Relaxed structures from a DFT study of interstitial H in amorphous In-Ga-Zn oxide (In:Ga:Zn = 3:1:1)

They can include metastable forms and reference structures, such as a clean host or a free molecule. Learned potentials proposed many of the starting structures, and made any amorphous part.

A periodic cell (Ga14HIn42O98Zn14, charge +1), relaxed in r2SCAN:
169
Lattice="13.0672 0 0 0 13.0672 0 0 0 13.0672" pbc="T T T"
O 4.273 11.091 0.008
O 3.62 2.572 0.135
Ga 5.327 1.981 0.257
Ga 0.033 8.555 0.429
O 6.69 9.452 0.492
O 0.12 10.339 0.495
O 6.883 2.87 0.728
O 1.04 3.096 0.777
Ga 12.323 3.518 0.791
O 6.661 6.43 0.873
O 11.827 1.751 1.077
In 2.575 7.124 1.066
O 9.236 1.059 1.235
In 8.028 8.04 1.262
In 4.751 9.443 1.267
In 9.721 11.13 1.438
Zn 4.211 12.355 1.428
O 2.42 0.088 1.492
O 5.521 0.661 1.522
In 2.8 3.968 1.494
O 9.171 4.184 1.511
In 7.183 4.662 1.708
In 0.319 12.153 1.748
O 11.821 4.845 1.928
O 0.482 7.863 2.014
O 9.653 9.172 2.121
In 7.427 0.806 2.183
O 11.245 12.259 2.246
Ga 10.754 0.972 2.347
O 7.979 11.771 2.424
O 2.073 5.651 2.453
O 3.348 8.437 2.484
Ga 10.066 5.178 2.783
O 8.686 6.631 2.821
O 4.989 11.007 2.761
O 6.847 8.722 3.046
O 3.605 2.893 3.069
In 0.1 6.075 3.124
Ga 6.8 10.546 3.115
O 0.44 0.675 3.325
In 2.482 1.18 3.331
Zn 0.619 9.207 3.422
O 0.79 11.012 3.437
O 6.385 4.747 3.555
O 10.87 1.899 3.888
O 11.15 6.459 3.903
In 9.837 8.153 3.973
O 7.666 1.507 4.091
In 6.855 6.824 4.176
O 9.463 4.375 4.392
O 0.138 4.45 4.549
In 3.054 7.894 4.531
O 3.734 0.2 4.645
In 12.841 2.293 4.614
O 0.878 7.676 4.568
Zn 4.316 3.163 4.776
In 4.417 11.344 4.84
Zn 0.382 12.279 4.789
In 7.531 3.591 4.924
O 4.928 7.121 4.862
O 6.59 11.124 4.918
O 11.282 9.317 4.972
Zn 7.308 12.994 5.126
O 1.709 2.001 5.319
O 3.149 9.81 5.321
In 11.109 5 5.545
O 8.195 8.031 5.502
O 11.848 12.939 5.645
In 10.103 1.428 5.837
In 10.645 11.117 5.804
O 9.153 12.623 5.755
O 5.791 2.762 5.899
O 6.933 5.525 6.019
Zn 12.604 8.181 6.044
O 3.377 4.239 6.073
In 1.392 5.104 6.116
O 11.564 3.035 6.228
Zn 7.311 9.693 6.164
O 2.697 6.774 6.449
In 2.745 0.666 6.546
In 4.784 5.898 6.525
O 12.576 6.199 6.597
O 8.362 2.608 6.73
O 1.215 12.221 6.65
O 6.753 0.112 7.032
O 3.89 11.943 6.992
O 8.937 10.334 7.087
O 9.862 5.595 7.242
In 2.398 10.481 7.152
Ga 6.601 1.945 7.317
In 7.929 6.744 7.345
O 0.757 9.182 7.344
O 6.075 10.081 7.596
Zn 8.507 12.224 7.609
O 11.414 11.134 7.723
In 12.487 12.902 7.756
O 10.73 1.072 7.93
Zn 8.9 4.047 7.902
Zn 1.968 7.694 7.937
Zn 5.558 11.916 7.947
O 3.605 1.873 8.016
Ga 3.325 3.713 7.983
O 11.238 8.349 8.007
Zn 11.824 2.686 8.108
O 1.597 4.426 8.124
O 5.72 7.244 8.117
O 4.782 4.771 8.295
In 11.526 6.288 8.419
Ga 9.665 9.284 8.407
O 0.487 1.57 8.482
Ga 5.143 8.933 8.63
O 3.269 9.006 8.566
O 8.563 7.912 8.928
In 12.533 9.867 8.865
H 1.009 5.919 9.022
O 6.37 2.133 9.138
O 7.573 5.275 9.06
O 0.625 6.819 9.169
O 11.999 4.185 9.325
O 8.585 12.723 9.412
O 9.539 3.218 9.503
Ga 5.613 5.896 9.542
Zn 9.713 1.277 9.629
O 0.263 11.818 9.646
O 5.204 12.581 9.718
In 0.858 3.424 9.874
Zn 1.191 0.456 9.954
In 4.309 1.632 10.007
O 10.037 10.113 10.017
O 3.052 3.419 10.217
In 7.375 3.515 10.446
O 10.842 6.232 10.449
O 5.112 9.617 10.422
O 3.764 6.502 10.457
In 7 0.18 10.717
Ga 10.561 4.297 10.696
In 8.523 6.596 10.671
O 12.61 9.153 10.808
O 10.648 0.116 10.921
O 6.499 7.267 10.855
Ga 9.504 11.68 10.92
O 2.825 0.341 11.004
In 3.197 8.474 11.034
O 2.354 10.334 10.962
O 5.694 4.666 11.055
In 4.022 11.565 11.11
O 0.523 1.881 11.243
In 12.982 6.792 11.238
O 1.089 5.048 11.275
Ga 2.97 4.977 11.26
O 8.271 1.801 11.387
In 6.932 9.411 11.521
O 7.707 11.389 11.487
O 8.833 4.686 11.612
In 0.515 10.999 11.617
O 5.507 1.267 11.67
In 10.619 9.012 11.762
O 8.734 8.174 12.132
In 11.872 1.082 12.164
O 11.174 3.313 12.215
In 5.361 6.321 12.381
O 1.448 7.782 12.415
O 10.29 10.92 12.547
In 1.953 1.33 12.815
O 11.731 7.564 12.791
O 0.356 12.817 12.767
O 4.157 8.017 12.887
In 9.065 2.809 13.036
O 3.5 5.356 13.043

A periodic cell (Ga14HIn42O98Zn14, charge +1), relaxed in HSE06:
169
Lattice="13.0672 0 0 0 13.0672 0 0 0 13.0672" pbc="T T T"
O 4.244 11.105 0.011
Ga 5.345 2.009 0.24
O 3.625 2.564 0.159
Ga 0.035 8.557 0.352
O 6.629 9.429 0.511
O 0.169 10.332 0.48
O 6.876 2.918 0.714
O 1.039 3.107 0.753
Ga 12.322 3.529 0.78
O 6.65 6.425 0.869
In 2.538 7.103 1.047
O 11.822 1.767 1.071
O 9.23 1.107 1.268
In 7.983 8.043 1.289
In 4.682 9.473 1.273
Zn 4.218 12.385 1.423
O 2.423 0.117 1.488
O 5.567 0.656 1.463
In 2.795 3.957 1.493
O 9.178 4.232 1.48
In 9.736 11.108 1.486
In 7.196 4.679 1.708
In 0.331 12.161 1.735
O 11.837 4.847 1.933
O 0.512 7.804 1.901
In 7.436 0.775 2.188
O 9.597 9.17 2.164
O 11.255 12.269 2.216
Ga 10.765 0.978 2.344
O 2.088 5.641 2.44
O 7.975 11.749 2.426
O 3.161 8.545 2.493
Ga 10.077 5.188 2.776
O 8.683 6.642 2.839
O 4.981 11.007 2.759
O 3.57 2.89 3.084
In 0.115 6.095 3.115
O 6.799 8.704 3.062
Zn 1.087 9.211 3.143
Ga 6.787 10.528 3.116
O 0.433 0.682 3.322
In 2.468 1.172 3.339
O 0.867 11.021 3.381
O 6.441 4.74 3.561
O 10.89 1.856 3.912
O 11.161 6.463 3.895
In 9.833 8.141 3.993
O 7.641 1.485 4.082
In 6.871 6.806 4.2
O 9.487 4.37 4.378
O 0.158 4.467 4.55
O 0.945 7.712 4.47
O 3.717 0.192 4.643
In 12.854 2.315 4.597
In 3.089 7.865 4.582
Zn 4.317 3.16 4.78
O 4.918 7.034 4.83
In 4.42 11.356 4.84
Zn 0.371 12.242 4.756
In 7.558 3.566 4.913
O 6.579 11.114 4.915
O 11.2 9.292 5.056
Zn 7.326 12.982 5.148
O 1.695 1.98 5.321
O 3.198 9.794 5.321
In 11.122 5.001 5.535
O 8.175 8.025 5.517
O 11.844 12.852 5.655
O 9.159 12.614 5.798
In 10.146 1.39 5.856
O 5.812 2.771 5.893
Zn 12.684 8.205 5.905
In 10.623 11.084 5.886
O 6.935 5.523 6.034
O 3.374 4.238 6.08
In 1.393 5.104 6.127
O 11.581 3.034 6.207
Zn 7.3 9.695 6.194
In 2.73 0.658 6.545
In 4.796 5.874 6.538
O 2.695 6.763 6.461
O 12.577 6.232 6.568
O 1.223 12.2 6.634
O 8.383 2.597 6.713
O 6.748 0.114 7.047
O 3.882 11.945 6.979
O 8.915 10.329 7.142
In 2.407 10.474 7.126
O 9.874 5.584 7.23
Ga 6.618 1.95 7.309
O 0.756 9.184 7.312
In 7.936 6.726 7.353
O 6.062 10.084 7.627
Zn 8.486 12.222 7.648
In 12.512 12.877 7.749
O 11.398 11.14 7.794
O 10.77 1.066 7.931
Zn 8.918 4.033 7.902
Zn 1.965 7.704 7.943
O 3.584 1.868 8.016
Ga 3.313 3.708 7.982
Zn 5.534 11.925 7.959
Zn 11.88 2.674 8.079
O 1.586 4.414 8.119
O 5.704 7.243 8.126
O 11.216 8.363 8.116
O 4.752 4.784 8.31
In 11.522 6.311 8.39
O 0.507 1.546 8.468
O 3.262 9.029 8.549
Ga 9.642 9.28 8.465
Ga 5.13 8.93 8.649
O 8.556 7.879 8.935
In 12.556 9.852 8.851
H 0.989 5.92 9.014
O 6.368 2.153 9.122
O 7.567 5.27 9.057
O 0.613 6.817 9.158
O 12.005 4.164 9.313
O 8.57 12.743 9.448
O 9.534 3.203 9.507
Ga 5.618 5.898 9.546
Zn 9.737 1.264 9.627
O 0.301 11.813 9.633
O 5.198 12.584 9.742
In 0.856 3.426 9.879
Zn 1.201 0.458 9.955
In 4.305 1.639 9.993
O 9.925 10.117 10.076
O 3.044 3.423 10.218
In 7.374 3.519 10.444
O 10.867 6.21 10.426
O 5.1 9.602 10.448
O 3.766 6.519 10.484
In 6.989 0.206 10.733
Ga 10.561 4.291 10.678
In 8.503 6.6 10.686
O 12.579 9.217 10.815
O 6.49 7.276 10.873
O 10.621 0.123 10.978
O 2.836 0.352 11.013
O 2.365 10.328 10.982
Ga 9.465 11.697 10.974
O 5.707 4.684 11.054
In 3.196 8.474 11.071
In 4.012 11.568 11.115
O 0.523 1.88 11.238
In 12.953 6.766 11.211
Ga 2.961 4.987 11.254
O 1.083 5.051 11.256
O 8.25 1.828 11.41
O 7.661 11.415 11.517
O 5.512 1.33 11.64
O 8.839 4.701 11.585
In 6.921 9.424 11.553
In 0.524 11.01 11.603
In 10.589 9.029 11.764
In 11.882 1.092 12.169
O 11.169 3.32 12.212
O 8.711 8.176 12.152
In 5.35 6.322 12.384
O 1.442 7.762 12.351
O 10.242 10.905 12.59
O 11.72 7.579 12.742
In 1.959 1.341 12.811
O 0.358 12.82 12.762
O 4.124 8.002 12.944
In 9.057 2.827 13.04
O 3.492 5.349 13.035

A periodic cell (Ga14In42O98Zn14), relaxed in r2SCAN:
168
Lattice="13.0672 0 0 0 13.0672 0 0 0 13.0672" pbc="T T T"
O 4.26 11.13 0.022
O 3.641 2.596 0.122
Ga 5.343 2 0.254
Ga 0.081 8.612 0.276
O 6.653 9.444 0.465
O 0.257 10.38 0.462
O 1.057 3.12 0.722
O 6.908 2.858 0.765
Ga 12.342 3.541 0.771
O 6.631 6.434 0.91
In 2.564 7.122 1.012
O 11.829 1.782 1.063
O 9.255 1.059 1.251
In 7.997 8.057 1.269
In 4.714 9.48 1.261
Zn 4.194 12.385 1.446
O 2.424 0.151 1.482
O 5.535 0.658 1.492
In 2.823 3.967 1.492
O 9.194 4.202 1.511
In 9.713 11.156 1.496
In 7.2 4.667 1.706
In 0.363 12.175 1.714
O 0.541 7.826 1.834
O 11.845 4.873 1.898
O 9.614 9.191 2.145
In 7.432 0.822 2.175
O 11.288 12.261 2.232
Ga 10.787 0.968 2.341
O 2.118 5.657 2.436
O 3.182 8.555 2.485
O 7.957 11.78 2.458
Ga 10.097 5.201 2.773
O 8.694 6.642 2.823
O 4.961 11.026 2.78
O 6.787 8.723 3.037
O 3.632 2.87 3.053
In 0.132 6.125 3.072
Zn 1.145 9.217 3.076
Ga 6.768 10.55 3.135
O 0.436 0.666 3.334
In 2.485 1.172 3.369
O 0.937 11.02 3.355
O 6.434 4.713 3.568
O 10.884 1.852 3.91
O 11.183 6.48 3.875
In 9.848 8.16 3.977
O 7.661 1.498 4.087
In 6.89 6.807 4.176
O 9.521 4.388 4.382
O 0.967 7.713 4.414
O 0.163 4.471 4.487
In 12.861 2.326 4.56
In 3.1 7.864 4.59
O 3.722 0.237 4.719
Zn 4.419 3.137 4.727
Zn 0.335 12.178 4.732
O 4.947 7.053 4.822
In 7.61 3.572 4.929
O 6.58 11.126 4.935
In 4.407 11.39 4.89
O 11.24 9.286 5.031
Zn 7.337 12.986 5.13
O 1.706 2.043 5.309
O 3.247 9.776 5.357
In 11.168 5.011 5.536
O 8.191 8.04 5.495
O 11.822 12.778 5.666
Zn 12.716 8.19 5.842
O 9.148 12.605 5.824
In 10.194 1.353 5.885
O 5.86 2.791 5.906
In 10.606 11.03 5.941
O 3.459 4.243 5.994
O 6.99 5.525 6.016
In 1.445 5.065 6.064
O 11.62 3.025 6.202
Zn 7.27 9.671 6.185
In 4.836 5.884 6.529
O 12.654 6.227 6.532
O 2.712 6.752 6.482
In 2.592 0.669 6.624
O 1.199 12.104 6.551
O 8.428 2.566 6.733
O 6.721 0.099 7.031
O 8.866 10.324 7.147
O 3.817 11.955 7.059
O 9.936 5.573 7.241
O 0.781 9.118 7.216
In 2.407 10.416 7.167
Ga 6.636 1.936 7.314
In 8.006 6.718 7.346
O 5.988 10.073 7.568
Zn 8.428 12.204 7.644
In 12.539 12.729 7.777
Ga 3.391 3.666 7.873
Zn 8.999 4.014 7.889
O 11.396 10.991 7.874
O 10.887 1.049 7.951
O 3.708 1.846 7.97
Zn 12.092 2.603 8.024
O 1.64 4.264 7.997
Zn 1.876 7.531 8.021
O 11.125 8.311 8.045
Zn 5.506 11.921 7.957
O 5.729 7.224 8.111
O 0.695 1.422 8.255
O 4.808 4.744 8.288
In 11.654 6.299 8.401
Ga 9.631 9.298 8.478
O 3.231 8.909 8.606
Ga 5.117 8.899 8.632
In 12.622 9.59 8.842
O 8.508 7.905 8.939
O 6.421 2.124 9.134
O 7.607 5.251 9.054
O 0.393 7.239 9.238
O 12.046 4.124 9.267
O 8.602 12.751 9.425
O 9.549 3.175 9.507
Ga 5.653 5.879 9.534
O 0.441 11.819 9.535
Zn 9.8 1.249 9.587
O 5.228 12.596 9.737
In 0.934 3.53 9.843
Zn 1.296 0.485 9.866
In 4.341 1.656 9.986
O 9.741 10.068 10.136
O 3.091 3.419 10.223
In 7.41 3.504 10.449
O 10.831 6.157 10.411
O 5.134 9.615 10.413
O 3.83 6.501 10.468
Ga 10.586 4.266 10.648
In 7.017 0.225 10.72
In 8.564 6.582 10.671
O 10.698 0.087 10.916
O 6.539 7.271 10.857
O 12.485 9.431 10.891
O 2.873 0.368 11.011
In 3.178 8.474 10.988
O 2.378 10.357 10.974
Ga 9.474 11.713 10.981
O 0.543 1.897 11.111
O 5.728 4.671 11.061
In 4.047 11.563 11.112
In 12.998 6.74 11.187
Ga 3.045 4.973 11.257
O 1.158 5.058 11.283
O 8.312 1.798 11.418
In 6.983 9.431 11.495
In 0.533 11.109 11.549
O 5.553 1.368 11.644
O 8.852 4.66 11.62
O 7.668 11.459 11.554
In 10.581 9.056 11.809
In 11.902 1.144 12.116
O 11.215 3.322 12.189
O 8.735 8.137 12.19
O 1.477 7.79 12.299
In 5.382 6.361 12.37
O 10.249 10.955 12.608
O 11.767 7.58 12.71
O 0.371 12.888 12.741
In 1.973 1.369 12.765
O 4.138 8.037 12.898
In 9.093 2.819 13.044
O 3.538 5.364 13.045

A periodic cell (Ga14HIn42O98Zn14, charge -1), relaxed in r2SCAN:
169
Lattice="13.0672 0 0 0 13.0672 0 0 0 13.0672" pbc="T T T"
O 3.642 5.361 0.128
O 4.227 11.145 0.05
Ga 5.443 1.968 0.224
Ga 0.041 8.62 0.34
O 6.525 9.294 0.392
Ga 12.553 3.777 0.479
O 0.269 10.389 0.474
O 6.927 2.89 0.775
O 1.229 3.046 0.81
O 6.62 6.456 0.902
O 11.96 1.975 1.019
In 2.507 7.109 1.045
In 7.988 8.056 1.231
O 9.312 1.207 1.278
In 4.669 9.508 1.308
O 2.491 0.207 1.439
O 5.569 0.701 1.526
O 9.196 4.32 1.469
Zn 4.258 12.41 1.455
In 2.888 3.977 1.621
In 7.198 4.705 1.711
O 9.81 8.949 1.746
In 0.392 12.207 1.678
O 11.916 4.894 1.844
In 9.849 11.03 1.832
O 0.548 7.853 1.894
O 11.363 12.399 2.138
In 7.508 0.821 2.167
Ga 10.899 1.121 2.261
O 7.923 11.788 2.342
O 2.136 5.675 2.513
O 3.189 8.528 2.552
Ga 10.129 5.224 2.755
O 4.967 11.034 2.815
O 8.676 6.672 2.869
O 3.689 2.807 3.094
In 0.119 6.124 3.088
O 6.899 8.784 3.06
Zn 1.244 9.22 3.132
Ga 6.81 10.604 3.188
O 0.457 0.671 3.314
O 0.924 11.022 3.319
In 2.492 1.127 3.376
O 6.455 4.753 3.578
O 10.921 1.912 3.897
O 11.167 6.51 3.863
In 9.859 8.254 3.852
O 9.819 10.318 4.026
O 7.601 1.524 4.083
In 6.924 6.818 4.227
O 9.527 4.391 4.378
In 12.881 2.376 4.513
O 0.179 4.507 4.523
O 0.991 7.707 4.471
In 3.105 7.772 4.653
Zn 0.263 12.172 4.674
O 3.691 0.197 4.77
Zn 4.308 3.012 4.855
In 7.582 3.575 4.931
O 4.957 6.996 4.883
In 4.379 11.346 4.936
O 6.562 11.17 4.975
Zn 7.297 13.048 5.174
O 1.713 2.032 5.298
H 11.442 8.818 5.366
O 3.212 9.718 5.374
In 11.132 5.04 5.559
O 8.163 8.013 5.578
O 11.762 12.813 5.591
In 10.416 11.115 5.786
In 10.239 1.437 5.914
O 5.828 2.8 5.945
Zn 12.788 8.105 5.95
O 9.082 12.775 5.95
O 3.401 4.184 6.104
O 6.979 5.475 6.078
O 11.686 3.067 6.227
In 1.405 5.013 6.175
Zn 7.272 9.667 6.191
O 1.129 11.948 6.469
In 4.836 5.791 6.582
O 12.647 6.176 6.613
O 2.678 6.691 6.583
In 2.474 0.598 6.662
O 8.39 2.579 6.745
O 6.63 0.099 7.067
O 3.705 11.897 7.119
In 2.339 10.303 7.183
O 8.815 10.349 7.213
Ga 6.602 1.935 7.344
O 9.91 5.598 7.287
In 7.952 6.744 7.389
O 0.74 8.973 7.455
O 5.892 10.027 7.514
O 11.359 10.938 7.645
Zn 8.369 12.225 7.695
In 12.493 12.674 7.66
Zn 8.957 4.036 7.878
Zn 5.442 11.867 7.931
O 11.005 1.115 7.963
O 3.672 1.806 7.972
Zn 12.376 2.604 8.01
Ga 3.309 3.619 7.99
O 0.788 1.209 8.094
O 1.526 4.101 8.12
O 5.691 7.195 8.113
Zn 1.828 7.395 8.194
O 11.13 8.275 8.302
O 4.723 4.714 8.4
In 11.659 6.236 8.48
Ga 9.608 9.319 8.542
Ga 5.074 8.865 8.639
O 3.193 8.818 8.65
In 12.493 9.755 8.922
O 8.43 7.968 8.982
O 7.508 5.246 9.098
O 6.343 2.094 9.167
O 12.018 4.061 9.293
O 8.608 12.81 9.444
Zn 9.867 1.246 9.535
O 9.449 3.146 9.489
O 0.537 6.612 9.459
Ga 5.548 5.929 9.601
O 0.276 11.793 9.557
O 5.194 12.51 9.728
Zn 1.172 0.525 9.863
In 4.273 1.458 9.931
In 0.886 3.928 10.196
O 9.915 10.183 10.152
O 2.999 3.352 10.363
In 7.389 3.482 10.428
O 10.733 6.107 10.433
O 5.125 9.582 10.408
Ga 10.533 4.204 10.616
O 3.914 6.465 10.608
In 6.994 0.218 10.699
In 8.553 6.576 10.672
O 6.519 7.197 10.847
O 10.673 0.138 10.953
O 2.78 0.284 10.99
In 3.041 8.354 10.976
O 12.505 9.332 10.951
O 2.345 10.29 10.959
O 0.529 1.974 11.079
In 4.029 11.472 11.123
Ga 9.478 11.76 11.085
O 5.647 4.559 11.218
In 12.75 6.726 11.362
O 8.157 1.806 11.492
In 6.973 9.431 11.452
O 7.64 11.434 11.492
O 8.764 4.653 11.61
In 0.532 11.082 11.564
O 5.417 1.189 11.665
Ga 3.876 4.236 11.694
O 0.212 4.82 12.021
In 10.525 9.179 11.98
O 11.049 3.22 12.109
O 8.681 8.191 12.089
In 11.894 1.178 12.152
O 1.374 7.702 12.34
In 5.315 6.591 12.419
In 1.991 1.39 12.731
O 0.396 12.901 12.703
O 10.167 11.056 12.754
O 11.638 7.666 12.864
O 3.972 8.124 12.942
O 3.788 2.768 13.04
In 9.089 2.879 13.032

A periodic cell (Ga14HIn42O98Zn14, charge -1), relaxed in HSE06:
169
Lattice="13.0672 0 0 0 13.0672 0 0 0 13.0672" pbc="T T T"
O 4.247 11.147 0.044
O 3.641 5.346 0.113
Ga 5.476 1.976 0.216
Ga 0.042 8.617 0.324
O 6.521 9.302 0.421
Ga 12.551 3.771 0.472
O 0.275 10.383 0.462
O 6.921 2.938 0.764
O 1.235 3.038 0.773
O 6.623 6.46 0.877
O 11.963 1.972 1.01
In 2.498 7.103 1.037
O 9.306 1.251 1.298
In 7.973 8.054 1.25
In 4.652 9.511 1.299
O 2.505 0.207 1.439
O 9.194 4.357 1.45
Zn 4.28 12.419 1.446
O 5.623 0.686 1.485
In 2.876 3.966 1.606
In 7.204 4.73 1.711
In 0.377 12.196 1.675
O 11.925 4.879 1.845
O 9.785 8.938 1.771
In 9.858 11.007 1.845
O 0.536 7.839 1.875
O 11.349 12.401 2.108
In 7.531 0.792 2.181
Ga 10.904 1.125 2.255
O 7.944 11.77 2.37
O 2.11 5.658 2.465
O 3.181 8.522 2.543
Ga 10.126 5.219 2.76
O 4.971 11.024 2.807
O 8.669 6.676 2.894
O 3.652 2.814 3.098
In 0.118 6.111 3.083
O 6.899 8.774 3.078
Zn 1.237 9.209 3.108
Ga 6.804 10.59 3.188
O 0.462 0.671 3.302
O 0.887 11.008 3.302
In 2.489 1.121 3.369
O 6.487 4.759 3.578
O 10.949 1.888 3.903
O 11.168 6.492 3.86
In 9.862 8.242 3.859
O 9.873 10.297 4.044
O 7.592 1.512 4.077
In 6.918 6.816 4.248
O 9.537 4.374 4.375
In 12.893 2.381 4.515
O 0.198 4.507 4.537
O 1.006 7.696 4.455
O 3.669 0.174 4.748
In 3.109 7.786 4.654
Zn 0.272 12.177 4.668
Zn 4.294 3.034 4.857
In 7.583 3.567 4.924
O 4.937 6.969 4.873
In 4.382 11.349 4.922
O 6.549 11.167 4.97
Zn 7.31 13.042 5.188
O 1.71 2.006 5.29
H 11.429 8.785 5.362
O 3.233 9.722 5.372
In 11.13 5.029 5.561
O 8.144 8.005 5.597
O 11.766 12.797 5.598
In 10.42 11.112 5.802
In 10.263 1.42 5.915
O 5.832 2.787 5.928
Zn 12.807 8.089 5.944
O 9.098 12.775 5.959
O 3.39 4.197 6.114
O 6.961 5.478 6.084
O 11.688 3.058 6.218
In 1.399 5.029 6.197
Zn 7.271 9.671 6.214
O 1.143 11.953 6.464
In 4.824 5.809 6.593
O 12.635 6.164 6.618
O 2.666 6.702 6.582
In 2.476 0.596 6.656
O 8.394 2.584 6.73
O 6.644 0.104 7.077
O 3.709 11.905 7.102
In 2.351 10.312 7.167
O 8.827 10.351 7.223
Ga 6.614 1.942 7.334
O 9.915 5.587 7.281
In 7.951 6.725 7.389
O 0.748 8.999 7.443
O 5.906 10.039 7.549
O 11.378 10.944 7.646
Zn 8.379 12.227 7.707
In 12.508 12.67 7.654
Zn 8.96 4.028 7.886
Zn 5.434 11.882 7.934
O 11.015 1.102 7.962
O 3.65 1.812 7.982
Zn 12.373 2.6 8.006
Ga 3.305 3.626 7.989
O 0.791 1.2 8.089
O 1.529 4.114 8.138
O 5.681 7.208 8.117
Zn 1.837 7.428 8.2
O 11.128 8.286 8.312
O 4.699 4.74 8.402
In 11.649 6.25 8.481
O 3.197 8.861 8.648
Ga 9.599 9.309 8.552
Ga 5.076 8.876 8.659
In 12.5 9.752 8.909
O 8.446 7.936 8.969
O 6.34 2.115 9.15
O 7.505 5.241 9.095
O 12.029 4.053 9.302
O 0.501 6.678 9.448
Zn 9.876 1.235 9.538
O 9.454 3.139 9.494
O 8.597 12.818 9.46
Ga 5.535 5.947 9.602
O 0.291 11.794 9.556
O 5.192 12.52 9.742
Zn 1.177 0.515 9.861
In 4.276 1.459 9.922
In 0.882 3.886 10.206
O 9.867 10.183 10.159
O 2.993 3.344 10.384
In 7.384 3.491 10.421
O 10.731 6.098 10.423
O 5.142 9.593 10.428
Ga 10.532 4.201 10.615
O 3.923 6.528 10.594
In 6.994 0.234 10.707
In 8.543 6.578 10.675
O 6.521 7.191 10.854
O 12.485 9.383 10.936
O 10.649 0.141 10.992
O 2.792 0.293 10.996
In 3.052 8.374 10.997
O 2.359 10.298 10.988
O 0.522 1.951 11.082
In 4.034 11.479 11.127
Ga 9.461 11.758 11.107
O 5.631 4.567 11.206
In 12.755 6.706 11.354
O 8.134 1.831 11.502
In 6.97 9.448 11.491
O 7.624 11.455 11.507
O 5.427 1.231 11.642
O 8.761 4.659 11.591
In 0.536 11.082 11.559
Ga 3.89 4.184 11.721
O 0.203 4.808 12.002
In 10.516 9.179 11.953
O 11.038 3.216 12.113
O 8.671 8.2 12.085
In 11.896 1.175 12.157
O 1.372 7.699 12.331
In 5.304 6.579 12.406
In 1.991 1.369 12.735
O 0.396 12.892 12.708
O 11.645 7.681 12.82
O 10.139 11.025 12.766
In 9.075 2.9 13.031
O 3.972 8.109 12.957
O 3.801 2.748 13.06
